Relaxed point defects in ZnSnIn2N4 (I-42m)

Each is one defect in a periodic cell, named by the atoms that it adds and removes. Nearby atoms may have rearranged, and its site needn't be the most stable one. Unless it was free, the lattice is the bulk crystal's, which may come from another functional.

N in place of one Sn atom (In16N33Sn7Zn8, charge -1), loosely relaxed in r2SCAN:
64
Lattice="-9.7498 0 0 0 -9.7498 0 -4.8749 -4.8749 9.7858" pbc="T T T"
Zn -9.759 -9.754 0.027
Zn -4.859 -9.753 0.023
Sn -7.324 -7.318 0.042
Sn -2.406 -7.318 0.03
Zn -4.881 -4.878 0.016
Zn -0.018 -4.88 0.022
Sn -7.323 -2.399 0.037
N -3.666 -8.531 1.136
N -8.542 -3.681 1.114
N -6.092 -1.163 1.142
N -1.236 -1.23 1.145
N -8.543 -8.537 1.175
N -6.095 -6.089 1.163
N -1.173 -6.114 1.167
N -3.667 -3.663 1.155
In -4.859 -7.319 2.447
In -7.328 -4.852 2.447
In -2.434 -4.914 2.416
In -4.922 -2.43 2.413
In -7.383 -9.767 2.538
In -2.408 -9.745 2.466
In -9.74 -2.408 2.454
In -9.769 -7.403 2.563
N -8.407 -11.16 3.651
N -3.677 -10.98 3.73
N -11.112 -8.479 3.729
N -6.08 -8.517 3.733
N -8.528 -6.073 3.737
N -3.652 -6.091 3.737
N -10.987 -3.661 3.729
N -6.072 -3.671 3.731
Zn -2.627 -2.615 4.671
Sn -4.901 -9.758 4.892
Zn -12.178 -7.33 4.88
Zn -7.336 -7.327 4.902
Sn -9.768 -4.89 4.892
Sn -4.869 -4.881 4.875
Zn -7.32 -2.426 4.868
N -10.126 -10.046 5.205
N -10.839 -10.706 5.852
N -6.067 -6.056 6.048
N -3.644 -3.64 6.044
N -6.094 -10.984 6.059
N -3.689 -8.526 6.058
N -10.995 -6.084 6.059
N -8.542 -3.667 6.053
N -8.38 -8.354 6.151
In -4.894 -12.201 7.331
In -7.349 -9.719 7.282
In -9.733 -7.331 7.297
In -12.199 -4.881 7.339
In -7.313 -4.917 7.35
In -9.633 -12.286 7.449
In -4.932 -7.3 7.357
In -12.328 -9.608 7.476
N -10.995 -13.386 8.623
N -6.091 -13.418 8.632
N -13.404 -11.005 8.62
N -8.52 -10.953 8.642
N -10.963 -8.517 8.649
N -13.419 -6.083 8.632
N -6.078 -8.561 8.659
N -8.559 -6.068 8.658
Sn -7.326 -7.322 9.769

N in place of one Sn atom (In16N33Sn7Zn8, charge +2, atomic moments summing to 0.7 μB), loosely relaxed in r2SCAN:
64
Lattice="-9.7498 0 0 0 -9.7498 0 -4.8749 -4.8749 9.7858" pbc="T T T"
Zn -4.914 -9.706 0.022
Zn -9.718 -4.903 0.033
Zn -4.891 -4.888 0.006
Sn -2.453 -2.451 0.011
Sn -7.339 -2.433 0.011
N -8.547 -8.527 1.114
N -3.655 -8.527 1.192
N -1.192 -6.174 1.211
N -6.098 -6.092 1.171
N -3.676 -3.671 1.169
N -8.539 -3.631 1.218
N -6.19 -1.175 1.223
N -1.218 -1.206 1.154
In -2.478 -9.805 2.432
In -2.448 -4.917 2.43
In -4.92 -2.443 2.425
In -7.447 -9.701 2.521
In -9.734 -7.436 2.522
In -4.903 -7.325 2.465
In -7.331 -4.905 2.467
In -9.825 -2.454 2.455
N -3.683 -10.983 3.736
N -6.146 -8.545 3.749
N -8.551 -6.144 3.748
N -10.99 -3.674 3.747
N -3.627 -6.149 3.759
N -6.102 -3.671 3.751
N -9.06 -10.637 3.955
N -10.775 -8.945 3.982
N -10.139 -10.053 4.538
Zn -2.506 -2.493 4.777
Sn -4.919 -9.768 4.884
Zn -7.266 -7.262 4.91
Sn -9.77 -4.921 4.885
Sn -4.834 -4.882 4.907
Zn -12.218 -7.347 4.997
Zn -7.212 -2.586 5.056
N -10.728 -10.664 5.644
N -6.115 -10.995 6.049
N -3.71 -8.545 6.034
N -10.992 -6.128 6.043
N -8.548 -3.698 6.03
N -3.616 -3.619 6.043
N -6.068 -6.061 6.072
N -8.272 -8.269 6.265
In -9.705 -12.102 7.201
In -12.135 -9.691 7.232
In -12.172 -4.864 7.345
In -4.853 -12.184 7.356
In -7.285 -9.766 7.376
In -9.773 -7.294 7.381
In -4.89 -7.319 7.368
In -7.329 -4.894 7.373
N -6.095 -13.401 8.623
N -10.928 -13.327 8.551
N -8.553 -10.964 8.619
N -13.34 -10.923 8.567
N -10.981 -8.545 8.637
N -13.403 -6.082 8.622
N -6.061 -8.554 8.694
N -8.567 -6.066 8.694
Sn -12.169 -12.167 9.763
Sn -7.322 -12.2 9.783
Zn -4.879 -4.873 9.76

N in place of one Sn atom (In16N33Sn7Zn8, charge -2, atomic moments summing to 0.7 μB), loosely relaxed in r2SCAN:
64
Lattice="-9.7498 0 0 0 -9.7498 0 -4.8749 -4.8749 9.7858" pbc="T T T"
Zn -0.021 -9.757 0.021
Sn -7.342 -7.302 0.022
Zn -4.938 -9.728 0.073
N -3.69 -8.519 1.148
N -1.185 -6.087 1.084
N -3.696 -3.659 1.142
N -8.566 -8.536 1.187
N -6.107 -6.08 1.16
N -8.551 -3.627 1.177
N -6.229 -1.171 1.248
N -1.25 -1.215 1.166
In -2.476 -4.951 2.376
In -7.322 -4.853 2.445
In -4.898 -2.403 2.417
In -2.4 -9.689 2.5
In -9.808 -7.338 2.512
In -4.907 -7.328 2.452
In -9.856 -2.474 2.461
In -7.498 -9.744 2.627
N -3.656 -10.985 3.726
N -11.089 -8.408 3.716
N -8.51 -6.081 3.719
N -3.722 -6.066 3.724
N -11.014 -3.778 3.689
N -6.13 -3.596 3.738
N -6.12 -8.55 3.756
N -8.92 -11.007 4.065
Zn -2.413 -2.483 4.768
Sn -4.883 -9.775 4.891
Zn -2.458 -7.302 4.855
Zn -7.279 -7.244 4.896
Sn -9.773 -4.931 4.885
Sn -4.859 -4.802 4.885
Zn -7.286 -2.529 5.018
N -9.546 -10.475 5.14
N -10.663 -11.043 5.687
N -3.651 -8.565 6.041
N -3.619 -3.57 6.034
N -6.128 -10.979 6.054
N -11.026 -6.075 6.064
N -6.025 -6.029 6.051
N -8.54 -3.724 6.064
N -8.296 -8.209 6.218
In -12.019 -9.755 7.171
In -7.378 -9.699 7.291
In -9.756 -7.286 7.32
In -4.887 -7.341 7.328
In -12.224 -4.856 7.338
In -9.711 -12.258 7.367
In -4.871 -12.153 7.356
In -7.313 -4.946 7.377
N -13.31 -10.921 8.549
N -11.001 -13.393 8.639
N -6.088 -13.409 8.622
N -8.551 -10.966 8.608
N -10.978 -8.525 8.616
N -13.437 -6.081 8.622
N -6.08 -8.541 8.656
N -8.604 -6.041 8.718
Zn -14.595 -9.736 9.749
Sn -7.32 -12.194 9.779
Zn -9.774 -9.75 9.769
Sn -12.219 -7.296 9.78
Sn -7.337 -7.311 9.77

N in place of one In atom (In15N33Sn8Zn8, charge +2), loosely relaxed in r2SCAN:
64
Lattice="-9.7498 0 0 0 -9.7498 0 -4.8749 -4.8749 9.7858" pbc="T T T"
Zn -0.017 -9.709 0.009
Sn -7.413 -7.365 0.018
Sn -2.355 -7.281 0.028
Zn -9.759 -4.936 0.022
N -8.57 -8.591 1.094
N -3.669 -8.49 1.125
N -6.117 -6.143 1.121
N -1.193 -6.059 1.125
N -8.558 -3.648 1.131
N -1.221 -1.239 1.125
N -3.686 -3.676 1.15
N -6.09 -1.213 1.153
In -2.55 -9.834 2.254
In -7.264 -4.838 2.275
In -7.357 -9.691 2.373
In -4.891 -7.315 2.434
In -2.418 -4.934 2.38
In -4.895 -2.453 2.419
In -9.762 -2.439 2.421
N -9.759 -7.255 3.487
N -10.512 -8.162 3.616
N -8.989 -6.347 3.619
N -8.497 -10.993 3.692
N -3.629 -10.953 3.707
N -6.097 -8.553 3.721
N -3.684 -6.078 3.718
N -6.16 -3.699 3.703
N -11.028 -3.628 3.697
Zn -2.473 -12.169 4.873
Sn -4.873 -9.772 4.872
Sn -4.903 -4.863 4.874
Zn -7.298 -2.463 4.87
Sn -9.565 -9.891 5.005
Sn -9.959 -4.72 5.021
Zn -7.102 -7.512 5.078
Zn -2.657 -7.119 5.063
N -10.975 -10.959 6.014
N -6.105 -10.987 6.016
N -3.647 -8.542 6.018
N -6.12 -6.093 6.03
N -8.539 -3.665 6.021
N -3.671 -3.647 6.017
N -8.501 -8.521 6.082
N -11.023 -6.1 6.087
In -4.887 -12.193 7.34
In -12.19 -9.747 7.35
In -9.754 -12.187 7.389
In -7.266 -9.8 7.397
In -9.764 -7.314 7.376
In -4.884 -7.323 7.351
In -7.334 -4.886 7.353
In -12.26 -4.834 7.405
N -10.975 -13.399 8.62
N -6.111 -13.423 8.601
N -13.41 -10.964 8.601
N -8.534 -10.983 8.631
N -10.975 -8.545 8.639
N -6.078 -8.538 8.624
N -13.444 -6.111 8.62
N -8.549 -6.093 8.639
Zn -9.741 -9.768 9.764
Sn -7.336 -7.358 9.765
Sn -12.191 -7.285 9.771
Zn -9.791 -4.872 9.761

N in place of one In atom (In15N33Sn8Zn8, charge -2), loosely relaxed in r2SCAN:
64
Lattice="-9.7498 0 0 0 -9.7498 0 -4.8749 -4.8749 9.7858" pbc="T T T"
Sn -7.389 -7.371 0.015
Sn -2.391 -7.333 0.035
Zn -4.871 -4.925 0.012
Sn -7.307 -2.467 0.01
Sn -2.461 -2.478 0.01
Zn -4.865 -0.026 0.036
Zn -0.021 -0.022 0.004
N -1.253 -5.989 0.973
N -8.559 -8.626 1.054
N -6.118 -6.151 1.149
N -8.547 -3.706 1.136
N -1.23 -1.254 1.148
N -3.577 -8.597 1.234
N -3.677 -3.698 1.172
N -6.104 -1.24 1.169
In -7.403 -9.712 2.409
In -4.877 -7.362 2.433
In -7.388 -4.986 2.414
In -2.359 -4.982 2.419
In -9.747 -2.464 2.433
In -4.889 -2.468 2.441
In -2.239 -9.698 2.588
N -9.5 -7.237 3.541
N -10.684 -6.88 3.476
N -8.504 -11.023 3.721
N -3.661 -10.992 3.726
N -6.106 -8.569 3.732
N -3.728 -6.076 3.722
N -6.174 -3.712 3.705
N -11.031 -3.614 3.724
N -8.544 -6.234 3.881
Sn -9.883 -9.757 4.692
Zn -2.468 -12.188 4.899
Sn -4.889 -9.794 4.869
Sn -9.873 -4.871 4.878
Sn -4.93 -4.876 4.88
Zn -7.353 -2.466 4.872
Zn -7.266 -7.438 4.972
Zn -2.547 -7.15 4.952
N -10.974 -11.017 6.037
N -6.118 -10.995 6.039
N -8.618 -8.616 6.003
N -3.628 -8.545 5.986
N -6.113 -6.124 6.046
N -8.573 -3.705 6.02
N -11.024 -6.085 6.128
N -3.691 -3.684 6.054
In -9.772 -12.216 7.33
In -4.908 -12.207 7.348
In -12.16 -9.784 7.308
In -7.388 -9.803 7.33
In -9.763 -7.363 7.33
In -4.878 -7.349 7.311
In -7.361 -4.913 7.327
In -12.23 -4.866 7.416
N -6.125 -13.462 8.599
N -13.4 -10.98 8.582
N -8.567 -11.037 8.634
N -10.971 -8.576 8.64
N -6.135 -8.529 8.559
N -13.431 -6.168 8.624
N -8.562 -6.13 8.633
N -10.951 -13.432 8.655
Zn -4.897 -9.772 9.722

N in place of one In atom (In15N33Sn8Zn8, charge +1, atomic moments summing to 0.7 μB), loosely relaxed in r2SCAN:
64
Lattice="-9.7498 0 0 0 -9.7498 0 -4.8749 -4.8749 9.7858" pbc="T T T"
Zn -9.741 -9.722 0.008
Sn -7.363 -7.339 0
Zn -4.893 -4.897 0.015
Sn -7.33 -2.454 0.019
Sn -2.436 -2.435 0.032
N -1.325 -5.937 0.937
N -8.55 -8.569 1.062
N -3.656 -8.515 1.176
N -6.137 -6.116 1.17
N -8.565 -3.679 1.185
N -3.668 -3.673 1.159
N -6.102 -1.219 1.151
N -1.206 -1.198 1.187
In -7.371 -9.685 2.378
In -2.393 -9.679 2.411
In -7.423 -4.982 2.429
In -2.428 -4.919 2.43
In -4.897 -2.447 2.427
In -4.903 -7.316 2.45
In -9.751 -2.43 2.471
N -9.96 -7.115 3.227
N -10.518 -8.215 3.636
N -8.492 -10.965 3.721
N -3.61 -10.934 3.698
N -6.118 -8.545 3.729
N -3.671 -6.093 3.731
N -10.989 -3.677 3.722
N -6.168 -3.718 3.69
N -8.862 -6.523 3.781
Zn -2.439 -12.17 4.865
Sn -4.888 -9.768 4.86
Sn -9.582 -9.726 4.937
Sn -9.86 -4.882 4.933
Sn -4.905 -4.864 4.873
Zn -7.304 -2.458 4.864
Zn -7.3 -7.436 4.952
Zn -2.604 -7.141 5.059
N -6.1 -10.986 6.032
N -10.946 -10.915 5.958
N -3.651 -8.542 6.009
N -6.135 -6.115 5.993
N -8.542 -3.707 5.986
N -3.653 -3.659 6.023
N -11.006 -6.119 6.112
N -8.476 -8.54 6.184
In -9.761 -12.186 7.287
In -4.872 -12.195 7.331
In -12.167 -9.748 7.315
In -4.9 -7.32 7.319
In -7.331 -4.905 7.323
In -7.267 -9.796 7.423
In -9.753 -7.323 7.413
In -12.228 -4.856 7.404
N -10.941 -13.388 8.605
N -6.105 -13.437 8.588
N -13.395 -10.955 8.587
N -8.57 -11.004 8.624
N -13.436 -6.139 8.622
N -10.983 -8.56 8.657
N -6.071 -8.514 8.655
N -8.529 -6.082 8.661
Sn -7.32 -12.233 9.75
Zn -14.574 -9.749 9.752
Zn -9.779 -4.879 9.781

N in place of one In atom (In15N33Sn8Zn8, charge -1, atomic moments summing to 0.7 μB), loosely relaxed in r2SCAN:
64
Lattice="-9.7498 0 0 0 -9.7498 0 -4.8749 -4.8749 9.7858" pbc="T T T"
Sn -7.383 -7.381 0.017
Zn -4.878 -4.919 0.006
Sn -2.472 -2.48 0.014
Sn -7.299 -2.447 0.001
Zn -4.864 -0.03 0.044
Zn -0.01 -0.025 0.01
Sn -2.376 -7.324 0.056
N -1.282 -5.929 1.01
N -8.55 -8.638 1.056
N -6.106 -6.159 1.145
N -8.535 -3.695 1.121
N -1.224 -1.269 1.146
N -3.562 -8.592 1.244
N -3.706 -3.68 1.172
N -6.11 -1.224 1.177
In -7.412 -9.718 2.43
In -4.878 -7.373 2.438
In -7.346 -4.947 2.381
In -2.433 -4.931 2.43
In -9.743 -2.483 2.423
In -4.899 -2.443 2.449
In -2.254 -9.739 2.568
N -10.597 -7.121 3.168
N -9.414 -7.194 3.386
N -8.525 -11.034 3.732
N -3.654 -10.996 3.74
N -6.115 -8.56 3.74
N -3.722 -6.087 3.738
N -6.169 -3.702 3.707
N -11.022 -3.646 3.731
N -8.565 -6.163 3.833
Sn -9.913 -9.818 4.741
Sn -4.89 -9.79 4.87
Sn -4.947 -4.875 4.889
Sn -9.838 -4.82 4.929
Zn -7.342 -2.452 4.876
Zn -2.478 -2.458 4.914
Zn -7.279 -7.431 4.97
Zn -2.631 -7.105 5.05
N -6.113 -10.993 6.04
N -8.634 -8.612 5.973
N -3.644 -8.552 6.012
N -8.541 -3.684 6.049
N -10.992 -11.051 6.072
N -11.009 -6.097 6.075
N -6.131 -6.122 6.053
N -3.7 -3.691 6.056
In -12.173 -9.789 7.332
In -7.393 -9.803 7.313
In -9.761 -7.366 7.32
In -4.902 -7.349 7.331
In -9.757 -12.213 7.37
In -4.905 -12.202 7.356
In -12.221 -4.863 7.404
In -7.346 -4.906 7.364
N -6.112 -13.447 8.623
N -13.409 -10.981 8.606
N -10.969 -8.567 8.635
N -6.149 -8.547 8.571
N -13.425 -6.161 8.608
N -8.568 -6.135 8.632
N -10.944 -13.446 8.658
N -8.545 -11.023 8.653
Zn -4.887 -9.763 9.738

N in place of one In atom (In15N33Sn8Zn8, charge +3, atomic moments summing to 0.7 μB), loosely relaxed in r2SCAN:
64
Lattice="-9.7498 0 0 0 -9.7498 0 -4.8749 -4.8749 9.7858" pbc="T T T"
Sn -2.363 -7.274 0.031
Zn -0.021 -4.931 0.03
N -8.471 -8.698 0.988
N -3.677 -8.485 1.122
N -6.113 -6.135 1.146
N -1.162 -6.099 1.148
N -8.563 -3.634 1.124
N -1.228 -1.224 1.13
N -3.684 -3.672 1.164
N -6.094 -1.2 1.157
In -2.543 -9.805 2.268
In -7.223 -4.771 2.258
In -4.88 -7.312 2.447
In -2.407 -4.946 2.376
In -9.773 -2.438 2.42
In -4.873 -2.434 2.434
In -7.309 -9.743 2.451
N -10.512 -8.252 3.495
N -9.796 -7.309 3.481
N -9.019 -6.421 3.635
N -8.518 -11 3.706
N -3.617 -10.932 3.717
N -6.091 -8.541 3.737
N -3.683 -6.07 3.723
N -6.151 -3.67 3.717
N -11.03 -3.632 3.692
Zn -2.471 -12.172 4.87
Sn -4.868 -9.768 4.892
Sn -4.906 -4.858 4.877
Zn -7.306 -2.465 4.885
Sn -9.583 -9.893 5.018
Sn -9.958 -4.738 4.998
Zn -7.106 -7.511 5.095
Zn -2.687 -7.105 5.082
N -10.987 -10.965 6.028
N -6.113 -10.979 6.021
N -3.66 -8.525 6.042
N -6.12 -6.089 6.037
N -8.555 -3.674 6.018
N -3.676 -3.638 6.016
N -8.512 -8.521 6.081
N -11.024 -6.108 6.076
In -4.897 -12.189 7.333
In -12.192 -9.733 7.349
In -7.342 -4.885 7.349
In -9.752 -12.187 7.385
In -7.273 -9.792 7.399
In -9.765 -7.312 7.375
In -4.898 -7.314 7.371
In -12.256 -4.832 7.376
N -10.984 -13.409 8.627
N -6.12 -13.416 8.601
N -13.425 -10.952 8.593
N -8.539 -10.98 8.636
N -10.974 -8.538 8.646
N -6.086 -8.535 8.64
N -13.436 -6.083 8.63
N -8.554 -6.089 8.641
Sn -12.225 -12.16 9.745
Zn -4.95 -4.88 9.737
Zn -9.72 -9.75 9.757
Sn -12.188 -7.28 9.769
Sn -7.344 -7.35 9.774
Zn -9.772 -4.865 9.763

Zn in place of one N atom (In16N31Sn8Zn9, charge +1), loosely relaxed in r2SCAN:
64
Lattice="-9.7498 0 0 0 -9.7498 0 -4.8749 -4.8749 9.7858" pbc="T T T"
Zn -4.797 -9.736 0.029
Sn -2.448 -7.299 0.012
Zn -4.833 -4.863 0.002
Sn -7.287 -2.619 0.025
Sn -2.501 -2.448 0.009
Sn -7.495 -7.001 0.126
Zn -7.5 -9.62 0.218
N -1.223 -6.083 1.148
N -6.145 -1.222 1.133
N -3.666 -8.516 1.171
N -6.053 -5.979 1.191
N -8.579 -3.696 1.19
N -3.69 -3.646 1.181
N -1.269 -1.239 1.183
In -9.655 -7.254 2.385
In -2.44 -9.712 2.472
In -4.9 -7.298 2.452
In -2.449 -4.872 2.45
In -7.305 -4.827 2.524
In -9.763 -2.429 2.468
In -4.874 -2.406 2.487
In -7.347 -9.785 2.714
N -10.89 -8.488 3.68
N -3.668 -6.082 3.734
N -10.992 -3.649 3.739
N -3.65 -10.931 3.755
N -6.079 -8.497 3.805
N -8.501 -6.087 3.778
N -6.111 -3.594 3.789
N -8.579 -11.046 3.858
Zn -2.42 -7.278 4.835
Zn -2.444 -12.171 4.874
Sn -9.773 -9.739 4.93
Sn -4.856 -9.729 4.942
Zn -7.308 -7.292 4.947
Sn -9.76 -4.858 4.881
Sn -4.885 -4.86 4.885
Zn -7.329 -12.201 4.991
N -3.621 -8.444 6.024
N -10.965 -6.099 6.024
N -3.678 -3.617 6.025
N -11.001 -10.978 6.054
N -6.103 -10.954 6.068
N -8.536 -8.518 6.062
N -6.09 -6.062 6.075
N -8.607 -3.651 6.11
In -12.182 -4.842 7.206
In -4.875 -12.167 7.343
In -12.191 -9.709 7.281
In -7.327 -9.744 7.345
In -9.752 -7.294 7.334
In -4.882 -7.305 7.327
In -7.348 -4.864 7.326
In -9.826 -12.173 7.402
N -6.095 -13.405 8.637
N -8.546 -10.974 8.636
N -13.491 -10.812 8.557
N -10.925 -8.575 8.601
N -6.122 -8.483 8.628
N -8.559 -6.068 8.639
N -13.33 -6.064 8.691
N -11.151 -13.366 8.754
Zn -5.168 -5.082 9.62
Zn -4.955 -9.7 9.777

Zn in place of one N atom (In16N31Sn8Zn9, charge +3), loosely relaxed in r2SCAN:
64
Lattice="-9.7498 0 0 0 -9.7498 0 -4.8749 -4.8749 9.7858" pbc="T T T"
Zn -4.774 -9.722 0.005
Sn -2.458 -7.301 0.008
Sn -7.305 -7.045 0.014
Zn -4.831 -4.851 0.003
Zn -0.065 -4.845 0.013
Sn -7.325 -2.604 0.016
Sn -2.486 -2.45 0.006
Zn -7.513 -9.581 0.174
N -6.215 -1.159 1.131
N -3.671 -8.513 1.171
N -1.216 -6.106 1.163
N -6.048 -5.992 1.209
N -8.581 -3.692 1.193
N -3.697 -3.634 1.183
N -1.262 -1.231 1.179
In -2.458 -9.729 2.464
In -9.766 -7.265 2.493
In -4.872 -7.296 2.47
In -2.454 -4.865 2.461
In -7.317 -4.831 2.517
In -9.776 -2.434 2.463
In -4.883 -2.4 2.48
In -7.265 -9.809 2.772
N -10.956 -8.522 3.726
N -10.992 -3.644 3.74
N -8.593 -11.008 3.821
N -3.665 -10.935 3.752
N -6.061 -8.477 3.818
N -8.505 -6.108 3.756
N -3.666 -6.074 3.75
N -6.121 -3.59 3.765
Zn -2.451 -12.172 4.872
Sn -9.789 -9.737 4.947
Zn -2.443 -7.281 4.866
Sn -9.759 -4.861 4.87
Sn -4.896 -4.845 4.882
Zn -7.322 -12.187 4.968
Sn -4.844 -9.734 4.957
Zn -7.316 -7.292 4.955
N -10.954 -6.108 6.015
N -3.686 -3.609 6.023
N -11.011 -10.98 6.064
N -6.099 -10.95 6.072
N -8.541 -8.519 6.062
N -3.633 -8.457 6.064
N -6.097 -6.057 6.066
N -8.58 -3.651 6.066
In -12.185 -4.852 7.166
In -4.88 -12.175 7.346
In -12.191 -9.715 7.307
In -7.325 -9.74 7.349
In -9.753 -7.295 7.34
In -4.902 -7.292 7.335
In -7.354 -4.863 7.317
In -9.775 -12.171 7.351
N -6.116 -13.394 8.624
N -8.552 -10.965 8.64
N -13.459 -10.876 8.618
N -10.939 -8.56 8.625
N -6.106 -8.499 8.64
N -8.551 -6.075 8.639
N -11.071 -13.407 8.686
N -13.34 -6.035 8.692
Zn -5.199 -5.06 9.61

Zn in place of one N atom (In16N31Sn8Zn9, charge -1), loosely relaxed in r2SCAN:
64
Lattice="-9.7498 0 0 0 -9.7498 0 -4.8749 -4.8749 9.7858" pbc="T T T"
Zn -4.845 -9.737 0.011
Zn -9.706 -4.861 0.002
Sn -7.26 -2.459 0.011
Sn -2.534 -2.543 0.007
Sn -2.394 -7.291 0.078
Zn -9.217 -8.362 0.601
N -6.029 -6.066 1.133
N -3.621 -8.54 1.184
N -1.174 -6.038 1.211
N -8.504 -3.656 1.162
N -3.732 -3.684 1.199
N -1.31 -1.37 1.212
N -6.133 -1.14 1.157
In -7.443 -9.641 2.395
In -7.304 -4.914 2.433
In -2.417 -9.76 2.482
In -4.862 -7.306 2.451
In -2.447 -4.833 2.489
In -9.713 -2.477 2.487
In -4.929 -2.396 2.453
In -9.885 -7.293 2.726
N -3.661 -10.988 3.742
N -6.134 -8.51 3.709
N -6.104 -3.666 3.727
N -8.508 -10.979 3.751
N -8.521 -6.067 3.802
N -3.659 -6.079 3.754
N -10.964 -3.639 3.787
N -11.093 -8.574 3.925
Zn -12.187 -12.17 4.918
Sn -9.73 -9.773 4.918
Sn -4.903 -9.752 4.851
Zn -7.297 -7.301 4.912
Sn -4.874 -4.851 4.9
Sn -9.731 -4.829 4.948
Zn -7.272 -2.437 4.872
Zn -2.492 -7.256 4.954
N -6.081 -10.986 6.046
N -3.687 -8.524 6.003
N -10.94 -10.989 6.064
N -8.505 -8.53 6.056
N -10.965 -6.075 6.063
N -6.086 -6.078 6.065
N -8.436 -3.645 6.056
N -3.643 -3.649 6.063
In -9.641 -12.151 7.305
In -4.806 -12.133 7.347
In -7.278 -9.756 7.329
In -12.144 -9.678 7.267
In -4.901 -7.382 7.283
In -9.718 -7.285 7.322
In -7.267 -4.854 7.376
In -12.156 -4.837 7.362
N -10.791 -13.416 8.535
N -13.349 -10.837 8.563
N -10.912 -8.517 8.613
N -13.372 -6.169 8.579
N -8.504 -6.082 8.648
N -8.456 -10.967 8.655
N -6.089 -8.542 8.654
N -5.92 -13.417 8.781
Zn -5.174 -5.494 9.528
Sn -12.029 -12.143 9.641
Zn -9.725 -9.754 9.766

Zn in place of one Sn atom (In16N32Sn7Zn9, charge -2), relaxed in r2SCAN:
64
Lattice="-9.7498 0 0 0 -9.7498 0 -4.8749 -4.8749 9.7858" pbc="T T T"
Zn -9.751 -9.75 0.016
N -6.089 -6.086 1.149
N -6.1 -1.203 1.149
N -8.529 -8.527 1.158
N -3.651 -8.544 1.152
N -1.205 -6.099 1.15
N -3.662 -3.66 1.151
N -8.546 -3.649 1.15
N -1.223 -1.221 1.158
In -4.869 -7.319 2.439
In -7.322 -4.869 2.439
In -2.428 -4.881 2.439
In -4.881 -2.426 2.438
In -7.357 -9.77 2.497
In -2.393 -9.729 2.497
In -9.77 -7.356 2.497
In -9.73 -2.392 2.497
N -3.661 -10.978 3.733
N -6.088 -8.521 3.73
N -8.522 -6.088 3.733
N -3.653 -6.096 3.735
N -10.978 -3.662 3.731
N -6.096 -3.652 3.732
N -8.536 -10.963 3.771
N -10.964 -8.536 3.772
Zn -12.155 -12.154 4.912
Zn -7.346 -12.155 4.868
Zn -9.75 -9.75 4.894
Sn -4.876 -9.749 4.887
Zn -12.155 -7.346 4.868
Zn -7.343 -7.34 4.913
Sn -9.751 -4.876 4.888
Sn -4.876 -4.874 4.886
N -10.97 -10.963 6.009
N -6.091 -10.972 6.047
N -8.536 -8.527 6.007
N -3.665 -8.523 6.049
N -10.978 -6.086 6.048
N -6.094 -6.089 6.046
N -8.528 -3.66 6.048
N -3.66 -3.654 6.045
In -4.872 -12.178 7.338
In -9.773 -12.141 7.283
In -12.144 -9.768 7.284
In -7.359 -9.725 7.282
In -9.73 -7.355 7.283
In -4.882 -7.318 7.338
In -12.181 -4.867 7.337
In -7.321 -4.877 7.339
N -10.956 -13.4 8.629
N -6.087 -13.412 8.631
N -13.404 -10.953 8.628
N -8.53 -10.968 8.621
N -10.971 -8.527 8.624
N -6.099 -8.544 8.629
N -13.414 -6.085 8.628
N -8.546 -6.096 8.628
Sn -12.19 -12.187 9.782
Sn -7.313 -12.186 9.781
Zn -9.749 -9.748 9.764
Zn -4.875 -9.748 9.781
Sn -12.189 -7.311 9.781
Sn -7.312 -7.311 9.781
Zn -9.75 -4.873 9.781

Zn in place of one Sn atom (In16N32Sn7Zn9, charge -1, atomic moments summing to 0.8 μB), loosely relaxed in r2SCAN:
64
Lattice="-9.7498 0 0 0 -9.7498 0 -4.8749 -4.8749 9.7858" pbc="T T T"
Zn -9.75 -9.75 0.011
Sn -7.315 -2.435 -0.001
N -6.098 -1.201 1.15
N -8.532 -8.529 1.154
N -3.652 -8.542 1.153
N -6.09 -6.087 1.152
N -1.206 -6.098 1.152
N -8.547 -3.652 1.152
N -3.661 -3.659 1.153
N -1.221 -1.218 1.155
In -4.871 -7.319 2.44
In -7.321 -4.871 2.441
In -2.429 -4.879 2.439
In -4.879 -2.427 2.44
In -7.356 -9.771 2.485
In -2.393 -9.729 2.487
In -9.77 -7.355 2.486
In -9.728 -2.393 2.486
N -3.653 -10.973 3.738
N -6.098 -8.524 3.734
N -8.526 -6.098 3.738
N -3.65 -6.098 3.737
N -10.975 -3.652 3.735
N -6.098 -3.65 3.735
N -8.54 -10.958 3.776
N -10.961 -8.538 3.778
Zn -12.152 -12.152 4.897
Zn -7.346 -12.156 4.869
Zn -9.75 -9.747 4.861
Sn -4.876 -9.749 4.891
Zn -12.156 -7.346 4.872
Zn -7.346 -7.345 4.898
Sn -9.752 -4.876 4.891
Sn -4.876 -4.874 4.88
N -6.094 -10.974 6.044
N -10.958 -10.949 6.015
N -8.549 -8.54 6.016
N -3.664 -8.523 6.047
N -10.979 -6.088 6.047
N -6.103 -6.1 6.042
N -8.527 -3.657 6.044
N -3.649 -3.645 6.041
In -4.875 -12.178 7.337
In -9.759 -12.149 7.293
In -12.154 -9.756 7.297
In -7.35 -9.74 7.294
In -9.743 -7.345 7.298
In -4.878 -7.32 7.34
In -12.179 -4.87 7.34
In -7.322 -4.874 7.337
N -10.954 -13.397 8.625
N -6.086 -13.413 8.629
N -13.404 -10.955 8.625
N -8.532 -10.967 8.627
N -10.969 -8.53 8.629
N -6.102 -8.545 8.626
N -13.414 -6.085 8.627
N -8.544 -6.095 8.625
Sn -12.189 -12.186 9.783
Sn -7.311 -12.188 9.783
Zn -9.748 -9.749 9.772
Zn -4.876 -9.75 9.781
Sn -7.313 -7.311 9.783
Zn -9.748 -4.872 9.78
